Relaxed surfaces of Ge3SnS6 (P21)

Miller indices refer to the conventional cell with roughly a = 7.3 Å, b = 10.7 Å, c = 6.8 Å, beta = 107.0°. A slab's termination, or an adsorbate's site, needn't be the most stable one. Unless it was free, the lattice is the bulk crystal's, which may come from another functional.

A (100) slab (12 Ge, 24 S and 4 Sn atoms), relaxed in r2SCAN:
40
Lattice="6.8052 0 0 0 10.8722 0 0 0 28.5318" pbc="T T F"
S 5.428 8.06 7.132
S 2.031 8.289 7.165
Ge 0.332 7.889 8.554
Ge 3.763 8.42 8.561
S 0.416 5.757 9.201
S 3.891 10.544 9.249
Sn 1.261 0.568 9.743
Ge 4.854 5.018 9.841
S 3.837 7.151 10.367
S 0.358 9.071 10.392
S 5.528 1.712 11.042
S 2.194 3.635 11.011
Ge 4.504 10.442 11.569
Sn 1.291 6.02 11.66
S 2.115 0.316 12.2
S 5.449 5.116 12.162
Ge 2.217 2.447 12.838
Ge 5.595 2.995 12.836
S 0.532 2.895 14.236
S 3.933 2.596 14.266
S 3.278 8.032 14.266
S 6.679 8.331 14.295
Ge 4.993 7.883 15.694
Ge 1.616 8.431 15.696
S 5.096 5.752 16.332
S 1.761 10.552 16.37
Sn 5.92 0.583 16.871
Ge 2.706 5.006 16.962
S 1.683 7.148 17.489
S 5.016 9.072 17.521
S 0.048 3.635 18.139
S 3.374 1.715 18.165
Ge 2.357 10.454 18.691
Sn 5.949 6.004 18.789
S 6.794 0.321 19.331
S 3.319 5.108 19.283
Ge 0.074 2.453 19.978
Ge 3.448 2.984 19.97
S 1.783 2.624 21.4
S 5.18 2.853 21.367
